Relaxed crystal structures

CoGeS4 (R-3m), relaxed in r2SCAN+rVV10:
{"group": "R-3m", "cell": {"a": 3.397, "c": 31.198}, "sites": [["Co", "3a", 0, 0, 0], ["Ge", "3b", 0, 0, 0.5], ["S", "6c", 0, 0, 0.2111], ["S", "6c", 0, 0, 0.3678]]}

CoGeS4 (C2/m), relaxed in r2SCAN+rVV10:
{"group": "C2/m", "cell": {"a": 5.841, "b": 10.036, "c": 8.628, "beta": 99.88}, "sites": [["Co", "4g", 0, 0.3329, 0], ["Ge", "4i", 0.0562, 0, 0.2099], ["S", "4i", 0.4197, 0, 0.1554], ["S", "8j", 0.8484, 0.1895, 0.1567], ["S", "4i", 0.1662, 0, 0.4698]]}

CoGeS4 (P1), relaxed in r2SCAN+rVV10:
{"group": "P1", "cell": {"a": 5.367, "b": 5.374, "c": 19.879, "alpha": 97.12, "beta": 97.7, "gamma": 89.27}, "sites": [["Co", "1a", 0, 0, 0], ["Co", "1a", 0.4817, 0.5015, 0.0003], ["Co", "1a", 0.5661, 0.0736, 0.138], ["Co", "1a", 0.0516, 0.5744, 0.14], ["Co", "1a", 0.9221, 1.0217, 0.3416], ["Ge", "1a", 0.4155, 0.5218, 0.3364], ["Ge", "1a", 0.4825, 0.0832, 0.4697], ["Ge", "1a", 0.0413, 0.1377, 0.5905], ["Ge", "1a", 0.1013, 0.6924, 0.7111], ["Ge", "1a", 0.6609, 0.7546, 0.8331], ["S", "1a", 0.6206, 0.9038, 0.027], ["S", "1a", 0.8877, 0.4065, 0.0289], ["S", "1a", 0.0828, 0.6043, 0.9664], ["S", "1a", 0.3635, 0.1033, 0.9661], ["S", "1a", 0.4329, 0.4527, 0.1118], ["S", "1a", 0.1591, 0.9513, 0.1116], ["S", "1a", 0.9667, 0.2073, 0.1734], ["S", "1a", 0.6843, 0.7113, 0.1727], ["S", "1a", 0.1572, 0.7525, 0.2764], ["S", "1a", 0.6306, 0.251, 0.2778], ["S", "1a", 0.7019, 0.7931, 0.4082], ["S", "1a", 0.1992, 0.3157, 0.4082], ["S", "1a", 0.7599, 0.3567, 0.5263], ["S", "1a", 0.2593, 0.861, 0.526], ["S", "1a", 0.3153, 0.4163, 0.6457], ["S", "1a", 0.822, 0.9097, 0.646], ["S", "1a", 0.3811, 0.9665, 0.7654], ["S", "1a", 0.8699, 0.4741, 0.7662], ["S", "1a", 0.8746, 0.0709, 0.8905], ["S", "1a", 0.4426, 0.5136, 0.8837]]}

CoGeS4 (P2), relaxed in r2SCAN+rVV10:
{"group": "P2", "cell": {"a": 5.58, "b": 5.528, "c": 29.267, "beta": 92.95}, "sites": [["Co", "2e", 0.2963, 0, 0.0291], ["Co", "2e", 0.7956, 0.4977, 0.0292], ["Co", "2e", 0.318, 0.507, 0.1151], ["Co", "2e", 0.8144, -0.0118, 0.1155], ["Ge", "2e", 0.6834, 0.2488, 0.2269], ["Ge", "2e", 0.6979, 0.7497, 0.3061], ["Ge", "2e", 0.2183, 0.7504, 0.3834], ["Ge", "2e", 0.2395, 0.2503, 0.4614], ["S", "1a", 0, 0.1976, 0], ["S", "1c", 0.5, 0.2997, 0], ["S", "2e", 0.1654, 0.6354, 0.0446], ["S", "2e", 0.6657, 0.8622, 0.0447], ["S", "2e", 0.7097, 0.383, 0.0985], ["S", "2e", 0.2125, 0.1178, 0.098], ["S", "2e", 0.4467, 0.8841, 0.1397], ["S", "2e", 0.9434, 0.6121, 0.1396], ["S", "2e", 0.9577, 0.0708, 0.187], ["S", "2e", 0.4108, 0.4838, 0.1918], ["S", "2e", 0.9265, 0.4986, 0.2681], ["S", "2e", 0.4542, 0.0037, 0.2671], ["S", "2e", 0.9582, -0.0118, 0.3447], ["S", "2e", 0.4573, 0.5125, 0.3447], ["S", "2e", 0.4653, 0.0004, 0.4224], ["S", "2e", 0.9925, 0.5002, 0.4224], ["S", "1d", 0.5, 0.4884, 0.5], ["S", "1b", 0, 0.0122, 0.5]]}

CoGeS4 (P1), relaxed in r2SCAN+rVV10:
{"group": "P1", "cell": {"a": 5.401, "b": 5.436, "c": 15.536, "alpha": 87.47, "beta": 92.6, "gamma": 91.01}, "sites": [["Co", "1a", 0, 0, 0], ["Co", "1a", 0.4754, 0.5056, 0.0014], ["Co", "1a", 0.5064, 0.0031, 0.173], ["Co", "1a", -0.0004, 0.5007, 0.1721], ["Ge", "1a", 0.6801, 0.3724, 0.3377], ["Ge", "1a", 0.1723, 0.3938, 0.4885], ["Ge", "1a", 0.1926, 0.8714, 0.6376], ["Ge", "1a", 0.7142, 0.8609, 0.7903], ["S", "1a", 0.6108, 0.8952, 0.0347], ["S", "1a", 0.871, 0.391, 0.0371], ["S", "1a", 0.09, 0.6284, 0.9579], ["S", "1a", 0.3728, 0.1267, 0.9573], ["S", "1a", 0.3788, 0.3892, 0.1409], ["S", "1a", 0.1215, 0.8852, 0.1369], ["S", "1a", 0.8693, 0.1412, 0.2434], ["S", "1a", 0.6265, 0.6362, 0.2118], ["S", "1a", -0.0845, 0.6411, 0.4077], ["S", "1a", 0.3795, 0.1631, 0.3989], ["S", "1a", 0.4298, 0.6402, 0.5575], ["S", "1a", -0.0637, 0.1249, 0.5579], ["S", "1a", 0.4589, 0.1097, 0.7067], ["S", "1a", -0.0605, 0.6215, 0.7076], ["S", "1a", 0.9113, 0.1428, 0.8619], ["S", "1a", 0.478, 0.5869, 0.8549]]}

CoGeS4 (P1), relaxed in r2SCAN+rVV10:
{"group": "P1", "cell": {"a": 5.458, "b": 5.458, "c": 41.096, "alpha": 87.22, "beta": 89.93, "gamma": 89.99}, "sites": [["Co", "1a", 0, 0, 0], ["Co", "1a", 0.4846, 0.5024, 0.0002], ["Co", "1a", 0.4928, 0.9797, 0.066], ["Co", "1a", -0.0125, 0.4797, 0.0661], ["Co", "1a", -0.0098, 0.9567, 0.1335], ["Co", "1a", 0.4892, 0.4571, 0.1337], ["Co", "1a", 0.4881, 0.9353, 0.2012], ["Co", "1a", -0.0096, 0.435, 0.2013], ["Co", "1a", -0.016, 0.9125, 0.2678], ["Co", "1a", 0.4973, 0.4152, 0.2689], ["Co", "1a", 0.7477, 0.0825, 0.3493], ["Ge", "1a", 0.2506, 0.5665, 0.3523], ["Ge", "1a", 0.2454, 0.0394, 0.4117], ["Ge", "1a", 0.746, 1.0195, 0.4681], ["Ge", "1a", 0.7455, 0.4989, 0.5245], ["Ge", "1a", 0.2449, 0.4783, 0.5809], ["Ge", "1a", 0.2444, 0.9577, 0.6373], ["Ge", "1a", 0.7439, 0.9372, 0.6937], ["Ge", "1a", 0.7433, 0.4166, 0.7501], ["Ge", "1a", 0.2427, 0.3959, 0.8065], ["Ge", "1a", 0.2431, 0.8758, 0.863], ["Ge", "1a", 0.7432, 0.8619, 0.9201], ["S", "1a", 0.6051, 0.8875, 0.013], ["S", "1a", 0.8757, 0.3897, 0.0137], ["S", "1a", 0.1044, 0.6263, 0.9839], ["S", "1a", 0.3795, 0.1238, 0.9838], ["S", "1a", 0.3799, 0.3759, 0.0513], ["S", "1a", 0.1017, 0.8761, 0.0513], ["S", "1a", 0.8791, 0.0875, 0.081], ["S", "1a", 0.6005, 0.5873, 0.0813], ["S", "1a", 0.1, 0.5737, 0.1187], ["S", "1a", 0.3792, 0.0736, 0.1189], ["S", "1a", 0.6003, 0.8411, 0.1485], ["S", "1a", 0.8787, 0.3409, 0.1484], ["S", "1a", 0.3785, 0.3286, 0.1865], ["S", "1a", 0.0992, 0.8284, 0.1864], ["S", "1a", 0.8781, 0.0402, 0.2157], ["S", "1a", 0.5994, 0.5393, 0.2166], ["S", "1a", 0.1047, 0.5278, 0.255], ["S", "1a", 0.3738, 0.0286, 0.2544], ["S", "1a", 0.5957, 0.7948, 0.283], ["S", "1a", 0.8806, 0.2882, 0.2832], ["S", "1a", 0.4332, 0.2919, 0.3232], ["S", "1a", -0.0051, 0.8042, 0.3259], ["S", "1a", -0.0034, 0.3086, 0.3842], ["S", "1a", 0.5046, 0.802, 0.3838], ["S", "1a", 0.4951, 0.2732, 0.4395], ["S", "1a", -0.0023, 0.7852, 0.4397], ["S", "1a", -0.0123, 0.261, 0.4956], ["S", "1a", 0.5037, 0.7578, 0.4956], ["S", "1a", -0.0028, 0.7311, 0.5519], ["S", "1a", 0.4933, 0.2468, 0.5519], ["S", "1a", 0.4869, 0.7202, 0.6084], ["S", "1a", 0.0025, 0.2165, 0.6084], ["S", "1a", 0.496, 0.1899, 0.6648], ["S", "1a", -0.0077, 0.7055, 0.6648], ["S", "1a", -0.0142, 0.179, 0.7212], ["S", "1a", 0.5014, 0.6753, 0.7212], ["S", "1a", -0.0051, 0.6488, 0.7776], ["S", "1a", 0.4913, 0.1643, 0.7776], ["S", "1a", 0.4847, 0.6376, 0.834], ["S", "1a", 0.0005, 0.1345, 0.834], ["S", "1a", 0.495, 0.1108, 0.8898], ["S", "1a", -0.0132, 0.6269, 0.8904], ["S", "1a", 0.9245, 0.1403, 0.9484], ["S", "1a", 0.504, 0.5881, 0.9451]]}

CoGeS4 (P2/m), relaxed in r2SCAN+rVV10:
{"group": "P2/m", "cell": {"a": 4.984, "b": 3.395, "c": 5.919, "beta": 90.04}, "sites": [["Co", "1a", 0, 0, 0], ["Ge", "1f", 0, 0.5, 0.5], ["S", "2m", 0.257, 0, 0.6888], ["S", "2n", 0.2372, 0.5, 0.153]]}

CoGeS4 (P2/m), relaxed in r2SCAN+rVV10:
{"group": "P2/m", "cell": {"a": 10.49, "b": 3.47, "c": 5.694, "beta": 95.61}, "sites": [["Co", "1a", 0, 0, 0], ["Co", "1g", 0.5, 0, 0.5], ["Ge", "2n", 0.2534, 0.5, 0.8717], ["S", "2n", 0.1179, 0.5, 0.1726], ["S", "2m", 0.1268, 0, 0.7059], ["S", "2m", 0.4228, 0, 0.1012], ["S", "2n", 0.3694, 0.5, 0.5482]]}

CoGeS4 (P1), relaxed in r2SCAN+rVV10:
{"group": "P1", "cell": {"a": 5.482, "b": 5.464, "c": 48.437, "alpha": 93.35, "beta": 93.34, "gamma": 90.04}, "sites": [["Co", "1a", 0.008, 0.997, 0], ["Co", "1a", 0.4869, 0.5019, 0.0001], ["Co", "1a", 0.5279, 0.0287, 0.0558], ["Co", "1a", 0.0214, 0.5277, 0.0559], ["Co", "1a", 0.054, 0.058, 0.1132], ["Co", "1a", 0.5527, 0.5578, 0.1131], ["Co", "1a", 0.5824, 0.0882, 0.1703], ["Co", "1a", 0.0827, 0.5878, 0.1703], ["Co", "1a", 0.1128, 0.1158, 0.2276], ["Co", "1a", 0.6105, 0.616, 0.2277], ["Co", "1a", 0.6444, 0.143, 0.284], ["Co", "1a", 0.1351, 0.6412, 0.2848], ["Co", "1a", 0.9214, 0.9814, 0.3518], ["Ge", "1a", 0.4196, 0.498, 0.3548], ["Ge", "1a", 0.9458, 0.5202, 0.4058], ["Ge", "1a", 0.972, 0.0449, 0.4534], ["Ge", "1a", 0.4967, 0.0695, 0.5011], ["Ge", "1a", 0.5213, 0.5943, 0.549], ["Ge", "1a", 0.0458, 0.619, 0.5968], ["Ge", "1a", 0.0705, 0.1438, 0.6447], ["Ge", "1a", 0.595, 0.1685, 0.6924], ["Ge", "1a", 0.6196, 0.6933, 0.7403], ["Ge", "1a", 0.1442, 0.718, 0.788], ["Ge", "1a", 0.169, 0.2427, 0.8359], ["Ge", "1a", 0.6921, 0.2677, 0.8839], ["Ge", "1a", 0.7149, 0.7935, 0.9319], ["S", "1a", 0.6159, 0.8974, 0.0111], ["S", "1a", 0.8867, 0.3984, 0.0117], ["S", "1a", 0.1021, 0.6112, 0.9862], ["S", "1a", 0.3783, 0.1104, 0.9861], ["S", "1a", 0.4082, 0.4138, 0.0433], ["S", "1a", 0.1299, 0.9137, 0.0436], ["S", "1a", 0.9207, 0.1473, 0.0687], ["S", "1a", 0.6414, 0.6475, 0.0687], ["S", "1a", 0.1569, 0.6625, 0.1004], ["S", "1a", 0.437, 0.1629, 0.1004], ["S", "1a", 0.6698, 0.9543, 0.1257], ["S", "1a", 0.9499, 0.4544, 0.1258], ["S", "1a", 0.4657, 0.4709, 0.1578], ["S", "1a", 0.1868, 0.971, 0.1578], ["S", "1a", 0.9783, 0.2054, 0.1829], ["S", "1a", 0.7001, 0.7056, 0.1828], ["S", "1a", 0.2157, 0.7213, 0.2151], ["S", "1a", 0.4956, 0.2215, 0.215], ["S", "1a", 0.7283, 0.0125, 0.2402], ["S", "1a", 0.009, 0.513, 0.2406], ["S", "1a", 0.5207, 0.5272, 0.2731], ["S", "1a", 0.2485, 0.0278, 0.2725], ["S", "1a", 0.0398, 0.2623, 0.2969], ["S", "1a", 0.7589, 0.7673, 0.297], ["S", "1a", 0.2303, 0.7756, 0.3308], ["S", "1a", 0.6386, 0.2332, 0.3323], ["S", "1a", 0.6889, 0.7581, 0.3814], ["S", "1a", 0.1823, 0.2628, 0.3813], ["S", "1a", 0.7155, 0.283, 0.4294], ["S", "1a", 0.2023, 0.7822, 0.4292], ["S", "1a", 0.2352, 0.2986, 0.4768], ["S", "1a", 0.7331, 0.8151, 0.4768], ["S", "1a", 0.2677, 0.83, 0.5246], ["S", "1a", 0.7498, 0.3333, 0.5246], ["S", "1a", 0.7849, 0.8481, 0.5724], ["S", "1a", 0.2817, 0.3647, 0.5724], ["S", "1a", 0.8168, 0.3796, 0.6202], ["S", "1a", 0.299, 0.8827, 0.6202], ["S", "1a", 0.334, 0.3976, 0.668], ["S", "1a", 0.8309, 0.9142, 0.668], ["S", "1a", 0.3659, 0.929, 0.7158], ["S", "1a", 0.8482, 0.4322, 0.7158], ["S", "1a", 0.8832, 0.9471, 0.7636], ["S", "1a", 0.3801, 0.4636, 0.7636], ["S", "1a", 0.9154, 0.4788, 0.8115], ["S", "1a", 0.3973, 0.9814, 0.8115], ["S", "1a", 0.4324, 0.4965, 0.8593], ["S", "1a", 0.9284, 0.0148, 0.8593], ["S", "1a", 0.4582, 0.0144, 0.9053], ["S", "1a", 0.9485, 0.5364, 0.9067], ["S", "1a", 0.9143, 0.0894, 0.9561], ["S", "1a", 0.4691, 0.5568, 0.9531]]}

CoGeS4 (P1), no spin, relaxed in r2SCAN+rVV10:
{"group": "P1", "cell": {"a": 5.448, "b": 5.431, "c": 48.197, "alpha": 93.67, "beta": 93.41, "gamma": 89.95}, "sites": [["Co", "1a", 0.008, 0.997, 0], ["Co", "1a", 0.4858, 0.5016, 0.0001], ["Co", "1a", 0.5258, 0.0319, 0.0555], ["Co", "1a", 0.0242, 0.5315, 0.0556], ["Co", "1a", 0.056, 0.0649, 0.1127], ["Co", "1a", 0.5534, 0.5646, 0.1127], ["Co", "1a", 0.5883, 0.0967, 0.1697], ["Co", "1a", 0.0826, 0.5971, 0.1696], ["Co", "1a", 0.1179, 0.1284, 0.2263], ["Co", "1a", 0.6149, 0.6309, 0.2262], ["Co", "1a", 0.6549, 0.1609, 0.2812], ["Co", "1a", 0.1429, 0.6635, 0.282], ["Co", "1a", 0.9026, 0.9534, 0.3422], ["Ge", "1a", 0.3952, 0.4806, 0.3505], ["Ge", "1a", 0.9271, 0.4933, 0.399], ["Ge", "1a", 0.9589, 0.0165, 0.4467], ["Ge", "1a", 0.4847, 0.0441, 0.4952], ["Ge", "1a", 0.5102, 0.5718, 0.5437], ["Ge", "1a", 0.0356, 0.5992, 0.592], ["Ge", "1a", 0.0612, 0.1268, 0.6405], ["Ge", "1a", 0.5866, 0.1543, 0.6889], ["Ge", "1a", 0.6122, 0.6819, 0.7373], ["Ge", "1a", 0.1376, 0.7094, 0.7857], ["Ge", "1a", 0.1633, 0.2369, 0.8342], ["Ge", "1a", 0.6873, 0.2647, 0.8827], ["Ge", "1a", 0.7118, 0.7938, 0.9313], ["S", "1a", 0.6157, 0.8983, 0.0115], ["S", "1a", 0.8862, 0.3991, 0.012], ["S", "1a", 0.1011, 0.6107, 0.9858], ["S", "1a", 0.3777, 0.11, 0.986], ["S", "1a", 0.4058, 0.4142, 0.0431], ["S", "1a", 0.1325, 0.9142, 0.0434], ["S", "1a", 0.9149, 0.1597, 0.0693], ["S", "1a", 0.65, 0.6598, 0.0694], ["S", "1a", 0.1649, 0.674, 0.0995], ["S", "1a", 0.4314, 0.174, 0.0994], ["S", "1a", 0.6806, 0.9554, 0.126], ["S", "1a", 0.9432, 0.4552, 0.1261], ["S", "1a", 0.4578, 0.4705, 0.1559], ["S", "1a", 0.1973, 0.9712, 0.156], ["S", "1a", 0.9768, 0.2206, 0.1827], ["S", "1a", 0.7072, 0.7206, 0.1825], ["S", "1a", 0.2244, 0.7406, 0.2126], ["S", "1a", 0.4915, 0.2421, 0.2126], ["S", "1a", 0.7379, 0.0232, 0.2389], ["S", "1a", 0.0061, 0.5264, 0.2391], ["S", "1a", 0.5144, 0.531, 0.2689], ["S", "1a", 0.2607, 0.0447, 0.27], ["S", "1a", 0.0448, 0.2953, 0.2944], ["S", "1a", 0.7945, 0.8149, 0.2993], ["S", "1a", 0.2426, 0.7927, 0.3272], ["S", "1a", 0.665, 0.2571, 0.3279], ["S", "1a", 0.6866, 0.7475, 0.3748], ["S", "1a", 0.1459, 0.2174, 0.3732], ["S", "1a", 0.6973, 0.2592, 0.4233], ["S", "1a", 0.1938, 0.7486, 0.4228], ["S", "1a", 0.2215, 0.2731, 0.4707], ["S", "1a", 0.7218, 0.7868, 0.4707], ["S", "1a", 0.2545, 0.8065, 0.519], ["S", "1a", 0.7398, 0.3089, 0.519], ["S", "1a", 0.7737, 0.8287, 0.5674], ["S", "1a", 0.2716, 0.3418, 0.5674], ["S", "1a", 0.8053, 0.3618, 0.6159], ["S", "1a", 0.2911, 0.8638, 0.6159], ["S", "1a", 0.3247, 0.3838, 0.6643], ["S", "1a", 0.8227, 0.8969, 0.6643], ["S", "1a", 0.3563, 0.9169, 0.7127], ["S", "1a", 0.8421, 0.4189, 0.7127], ["S", "1a", 0.8756, 0.9389, 0.7611], ["S", "1a", 0.3737, 0.4519, 0.7611], ["S", "1a", 0.9075, 0.4722, 0.8095], ["S", "1a", 0.393, 0.9736, 0.8095], ["S", "1a", 0.4266, 0.4939, 0.8579], ["S", "1a", 0.9237, 0.0086, 0.8579], ["S", "1a", 0.4523, 0.0135, 0.9046], ["S", "1a", 0.9462, 0.5337, 0.906], ["S", "1a", 0.9129, 0.0913, 0.9559], ["S", "1a", 0.4654, 0.5576, 0.9529]]}

CoGeS4 (P-1), relaxed in r2SCAN+rVV10:
{"group": "P-1", "cell": {"a": 6.652, "b": 7.69, "c": 22.8, "alpha": 106, "beta": 88.73, "gamma": 115.3}, "sites": [["Co", "2i", 0.1276, 0.2689, 0.0783], ["Co", "2i", 0.1309, 0.7748, 0.0753], ["Co", "2i", 0.3694, 0.2252, 0.9247], ["Co", "2i", 0.372, 0.7309, 0.9219], ["Ge", "2i", 0.093, 0.7149, 0.1721], ["Ge", "2i", 0.1457, 0.3286, 0.3759], ["Ge", "2i", 0.3325, 0.6217, 0.6042], ["Ge", "2i", 0.4095, 0.2851, 0.8279], ["S", "2i", 0.0116, 0.0032, 0.8865], ["S", "2i", 0.0781, 0.6302, 0.8514], ["S", "2i", 0.0487, 0.3477, 0.5436], ["S", "2i", 0.1946, 0.6501, 0.3984], ["S", "2i", 0.1146, 0.1854, 0.7624], ["S", "2i", 0.1702, 0.8385, 0.9869], ["S", "2i", 0.277, 0.2691, 0.2849], ["S", "2i", 0.2246, 0.4413, 0.9482], ["S", "2i", 0.2149, 0.8649, 0.6249], ["S", "2i", 0.2751, 0.5586, 0.0518], ["S", "2i", 0.3467, 0.2547, 0.4356], ["S", "2i", 0.3295, 0.1615, 0.0131], ["S", "2i", 0.3847, 0.8118, 0.2387], ["S", "2i", 0.4232, 0.3695, 0.1478], ["S", "2i", 0.4883, 0.9969, 0.1135], ["S", "2i", 0.3984, 0.5193, 0.6822]]}
